Relaxed structures: Fm-3m Au(111) on R-3c NdAlO3(0001)

13 cells of Au(111) on 4 of NdAlO3(0001), with [13-4] along [11-20]; the film is strained by +1.4% and +1.4% in the plane and −1.9% along its normal. The learned potential PET-MAD placed the film on the substrate, for up to three pairs of terminations. DFT then relaxed up to 6 Å on each side of the interface, with the rest of the substrate held and the rest of the film rigid, and the same atoms of each slab alone.

The interface (Al36Au65Nd36O108), relaxed in r2SCAN+rVV10:
245
Lattice="-10.6328 0 0 5.3164 -9.2083 0 0 0 46.08" pbc="T T F"
O -0.578 -6.636 7.125
O -3.236 -2.032 7.125
Nd -2.63 -7.528 7.375
Nd -5.288 -2.924 7.375
O -3.889 -5.535 7.544
O -6.547 -0.93 7.544
O -6.591 -4.88 7.681
O -9.249 -0.276 7.681
Al -5.344 -5.898 8.567
Al -8.003 -1.294 8.567
Al -0.027 -6.186 8.663
Al -2.685 -1.582 8.663
O -4.082 -7.122 9.527
O 1.231 -7.053 9.53
Nd -7.934 -4.611 9.546
O 0.156 -4.633 9.463
O -6.74 -2.518 9.527
O -1.427 -2.449 9.53
Nd -10.592 -0.007 9.546
O -2.502 -0.029 9.463
O -6.621 -6.798 9.561
O -1.461 -6.771 9.589
Nd -2.688 -4.611 9.627
O -9.28 -2.194 9.561
O -4.119 -2.167 9.589
Nd -5.346 -0.006 9.627
O -5.063 -4.614 9.798
O -7.721 -0.009 9.798
Al 2.683 -7.685 10.533
Al 0.025 -3.081 10.533
Al -2.684 -7.655 10.717
Al -5.342 -3.051 10.717
O 1.411 -8.595 11.712
O 4.041 -8.329 11.749
O -2.884 -6.082 11.724
O 2.513 -6.14 11.716
O -1.248 -3.991 11.712
O 1.383 -3.725 11.749
O -5.542 -1.478 11.724
O -0.145 -1.536 11.716
O -3.92 -8.562 11.792
O -1.228 -8.191 11.82
Nd -5.362 -6.174 11.759
Nd 0.043 -6.109 11.8
O -6.578 -3.958 11.792
O -3.887 -3.587 11.82
Nd -8.02 -1.57 11.759
Nd -2.615 -1.505 11.8
Al -0.011 -9.191 12.841
Al 5.317 -9.207 12.833
Al -2.669 -4.587 12.841
Al 2.658 -4.603 12.833
O -5.066 -7.674 13.943
Nd -2.658 -7.674 13.943
O 0.251 -7.674 13.943
Nd 2.658 -7.674 13.943
O -6.771 -5.589 13.943
O -1.454 -5.589 13.943
O -4.113 -5.154 13.943
O 1.204 -5.154 13.943
O -7.724 -3.069 13.943
Nd -5.316 -3.069 13.943
O -2.407 -3.069 13.943
Nd 0 -3.069 13.943
O -9.429 -0.984 13.943
O -4.113 -0.984 13.943
O -6.771 -0.55 13.943
O -1.454 -0.55 13.943
Al -5.316 -6.139 15.016
Al 0 -6.139 15.016
Al -7.975 -1.535 15.016
Al -2.658 -1.535 15.016
O -1.204 -7.123 16.089
O 4.113 -7.123 16.089
O -3.862 -6.689 16.089
O 1.454 -6.689 16.089
O -5.567 -4.604 16.089
Nd -2.658 -4.604 16.089
O -0.251 -4.604 16.089
Nd 2.658 -4.604 16.089
O -3.862 -2.519 16.089
O 1.454 -2.519 16.089
O -6.52 -2.085 16.089
O -1.204 -2.085 16.089
O -8.225 0 16.089
Nd -5.316 0 16.089
O -2.909 0 16.089
Nd 0 0 16.089
Al -2.658 -7.674 17.162
Al 2.658 -7.674 17.162
Al -5.316 -3.069 17.162
Al 0 -3.069 17.162
O -1.454 -8.658 18.235
O 3.862 -8.658 18.235
O -4.113 -8.224 18.235
O 1.204 -8.224 18.235
Nd -5.316 -6.139 18.235
O -2.408 -6.139 18.235
Nd 0 -6.139 18.235
O 2.909 -6.139 18.235
O -4.113 -4.054 18.235
O 1.204 -4.054 18.235
O -6.771 -3.62 18.235
O -1.454 -3.62 18.235
Nd -7.975 -1.535 18.235
O -5.066 -1.535 18.235
Nd -2.658 -1.535 18.235
O 0.251 -1.535 18.235
Al -2.658 -4.604 19.308
Al 2.658 -4.604 19.308
Al -5.316 0 19.308
Al 0 0 19.308
O -5.567 -7.674 20.381
Nd -2.658 -7.674 20.381
O -0.251 -7.674 20.381
Nd 2.658 -7.674 20.381
O -3.862 -5.589 20.381
O 1.454 -5.589 20.381
O -6.52 -5.154 20.381
O -1.204 -5.154 20.381
O -8.225 -3.069 20.381
Nd -5.316 -3.069 20.381
O -2.909 -3.069 20.381
Nd 0 -3.069 20.381
O -6.52 -0.984 20.381
O -1.204 -0.984 20.381
O -9.178 -0.55 20.381
O -3.862 -0.55 20.381
Al 0.011 -6.159 21.46
Al -5.313 -6.146 21.463
Al -2.647 -1.554 21.462
Al -7.973 -1.542 21.46
Nd -5.256 -9.171 22.526
O 1.198 -7.237 22.474
O -4.064 -7.069 22.532
O 3.891 -6.751 22.492
Nd -7.909 -4.569 22.521
Nd -2.707 -4.638 22.489
O -1.451 -2.62 22.473
O -6.719 -2.47 22.528
O 1.235 -2.142 22.497
Nd -5.368 -0.044 22.483
O -1.461 -6.69 22.57
O 0.301 -4.665 22.579
O -5.109 -4.608 22.583
O -4.111 -2.094 22.576
O -2.365 -0.064 22.588
O -7.772 -0.001 22.573
Al 2.683 -7.698 23.57
Al 0.029 -3.095 23.568
Al -2.689 -7.648 23.741
Al -5.343 -3.051 23.747
O 2.367 -6.117 24.419
O -0.279 -1.518 24.442
Nd 0.043 -6.137 24.605
Nd -2.601 -1.528 24.618
O -3.989 -8.606 24.66
O 1.487 -8.642 24.729
O -1.193 -8.221 24.714
O 4.128 -8.176 24.75
Nd -5.373 -6.117 24.698
O -6.642 -4.016 24.668
O -1.171 -4.042 24.692
O -3.845 -3.608 24.738
Nd -8.029 -1.506 24.682
O -2.922 -6.085 24.809
O 1.477 -3.568 24.756
O -5.586 -1.485 24.79
Al -0.004 -9.16 25.607
Al -2.639 -4.547 25.615
Al 2.657 -4.86 25.671
Al 0.02 -0.242 25.684
O -6.759 -5.859 26.566
O 1.128 -5.314 26.584
O -9.364 -1.225 26.56
O -1.492 -0.685 26.613
Nd 2.668 -7.832 26.857
Nd 0.053 -3.213 26.851
O -2.103 -4.04 27.149
O 0.465 -8.696 27.172
Au -0.481 -9.011 29.294
Au -8.645 -0.607 29.319
Au -5.348 -7.671 29.372
Au -2.573 -6.991 29.384
Au -7.378 -5.535 29.395
Au -4.605 -4.86 29.418
Au -1.785 -4.183 29.431
Au -6.549 -2.687 29.378
Au 0.414 -6.177 29.458
Au -3.755 -1.967 29.47
Au -0.856 -1.288 29.463
Au 1.305 -3.399 29.562
Au 2.495 -8.391 29.718
Au -2.052 -8.633 31.682
Au -1.271 -5.789 31.736
Au -0.451 -2.998 31.743
Au -5.355 -1.496 31.749
Au 0.733 -7.903 31.787
Au 3.727 -7.15 31.832
Au -4.096 -6.508 31.774
Au 1.645 -5.107 31.806
Au -6.161 -4.326 31.769
Au -3.334 -3.686 31.77
Au -8.177 -2.197 31.805
Au -2.471 -0.901 31.838
Au -10.221 -0.128 31.767
Au 4.081 -8.859 34.079
Au -3.689 -8.15 34.079
Au -0.826 -7.442 34.079
Au 2.036 -6.734 34.079
Au -5.734 -6.026 34.079
Au -2.871 -5.317 34.079
Au -0.009 -4.609 34.079
Au -7.779 -3.901 34.079
Au -4.916 -3.192 34.079
Au -2.053 -2.484 34.079
Au 0.809 -1.776 34.079
Au -6.961 -1.067 34.079
Au -4.098 -0.359 34.079
Au -0.417 -9.097 36.398
Au 2.446 -8.389 36.398
Au -5.324 -7.68 36.398
Au -2.462 -6.972 36.398
Au 0.401 -6.263 36.398
Au -7.369 -5.555 36.398
Au -4.506 -4.847 36.398
Au -1.644 -4.138 36.398
Au 1.219 -3.43 36.398
Au -6.551 -2.722 36.398
Au -3.689 -2.014 36.398
Au -0.826 -1.305 36.398
Au -8.596 -0.597 36.398
Au -2.051 -8.621 38.771
Au 0.812 -7.912 38.771
Au 3.675 -7.204 38.771
Au -4.096 -6.496 38.771
Au -1.233 -5.787 38.771
Au 1.63 -5.079 38.771
Au -6.14 -4.371 38.771
Au -3.278 -3.662 38.771
Au -0.415 -2.954 38.771
Au -8.185 -2.246 38.771
Au -5.322 -1.537 38.771
Au -2.46 -0.829 38.771
Au -10.23 -0.121 38.771

The strained slab of Fm-3m Au(111) alone (Au65), relaxed in r2SCAN+rVV10:
65
Lattice="-10.6328 0 0 5.3164 -9.2083 0 0 0 22.4" pbc="T T F"
Au -0.431 -9.073 6.554
Au 2.432 -8.366 6.554
Au -5.338 -7.657 6.554
Au -2.476 -6.948 6.554
Au 0.387 -6.241 6.554
Au -7.382 -5.532 6.554
Au -4.52 -4.823 6.554
Au -1.657 -4.115 6.554
Au 1.206 -3.408 6.554
Au -6.565 -2.698 6.554
Au -3.702 -1.99 6.554
Au -0.839 -1.283 6.555
Au -8.609 -0.574 6.555
Au -2.07 -8.607 8.895
Au 0.793 -7.9 8.895
Au 3.655 -7.192 8.895
Au -4.115 -6.482 8.895
Au -1.252 -5.774 8.895
Au 1.611 -5.067 8.895
Au -6.159 -4.358 8.895
Au -3.297 -3.649 8.895
Au -0.434 -2.942 8.895
Au -8.204 -2.233 8.895
Au -5.342 -1.524 8.895
Au -2.479 -0.817 8.895
Au -10.249 -0.108 8.895
Au 4.065 -8.845 11.2
Au -3.705 -8.137 11.2
Au -0.842 -7.429 11.2
Au 2.02 -6.72 11.2
Au -5.75 -6.012 11.2
Au -2.887 -5.304 11.2
Au -0.024 -4.595 11.2
Au -7.795 -3.887 11.2
Au -4.932 -3.179 11.2
Au -2.069 -2.47 11.2
Au 0.793 -1.762 11.2
Au -6.977 -1.054 11.2
Au -4.114 -0.345 11.2
Au -0.433 -9.083 13.52
Au 2.43 -8.375 13.52
Au -5.34 -7.667 13.52
Au -2.478 -6.958 13.52
Au 0.385 -6.25 13.52
Au -7.385 -5.542 13.52
Au -4.522 -4.833 13.52
Au -1.66 -4.125 13.52
Au 1.203 -3.417 13.52
Au -6.567 -2.708 13.52
Au -3.704 -2 13.52
Au -0.842 -1.292 13.52
Au -8.612 -0.583 13.52
Au -2.067 -8.607 15.893
Au 0.796 -7.899 15.893
Au 3.659 -7.19 15.893
Au -4.112 -6.482 15.893
Au -1.249 -5.774 15.893
Au 1.614 -5.065 15.893
Au -6.156 -4.357 15.893
Au -3.294 -3.649 15.893
Au -0.431 -2.94 15.893
Au -8.201 -2.232 15.893
Au -5.338 -1.524 15.893
Au -2.476 -0.815 15.893
Au -10.246 -0.107 15.893
